Relaxed point defects in AgAu2 (Immm)

Each is one defect in a periodic cell, named by the atoms that it adds and removes. Nearby atoms may have rearranged, and its site needn't be the most stable one. Unless it was free, the lattice is the bulk crystal's, which may come from another functional.

Y in place of one Ag atom (Ag15Au32Y), relaxed in r2SCAN:
48
Lattice="-5.7707 8.3197 0 -5.7707 -8.3197 0 5.7707 0 8.716" pbc="T T T"
Ag -8.651 -4.157 0.002
Ag -5.765 -4.183 0.002
Y -11.536 0.003 0.002
Ag -8.567 0.003 0.002
Ag -5.765 0.003 0.002
Ag -2.963 0.003 0.002
Ag -8.65 4.163 0.002
Ag -5.765 4.189 0.002
Au -7.198 -2.098 1.446
Au -4.333 -2.098 1.446
Au -7.198 2.104 1.446
Au -4.333 2.104 1.446
Au -4.294 -6.223 1.467
Au -1.465 -2.09 1.467
Au -1.465 2.096 1.467
Au -4.295 6.229 1.467
Au -5.766 -4.169 2.917
Au -2.88 -4.157 2.935
Au -8.655 0.003 2.921
Au -5.766 0.003 2.864
Au -2.877 0.003 2.921
Au -5.766 4.175 2.917
Au -2.88 4.163 2.935
Au 0.005 0.003 2.969
Ag -7.204 -2.074 4.339
Ag -4.328 -2.074 4.339
Ag -7.204 2.079 4.339
Ag -4.328 2.079 4.339
Ag -1.433 -2.074 4.381
Ag 1.443 -2.074 4.381
Ag -1.433 2.079 4.381
Ag 1.443 2.079 4.381
Au -2.88 -4.157 5.784
Au 0.005 -4.169 5.803
Au -5.766 0.003 5.75
Au -2.884 0.003 5.799
Au 2.894 0.003 5.799
Au -2.88 4.163 5.784
Au 0.005 4.175 5.803
Au 0.005 0.003 5.856
Au -1.465 -6.224 7.253
Au -4.295 -2.09 7.253
Au -1.427 -2.098 7.274
Au 1.438 -2.098 7.274
Au -4.295 2.096 7.253
Au -1.427 2.103 7.274
Au 1.438 2.104 7.274
Au -1.465 6.23 7.253
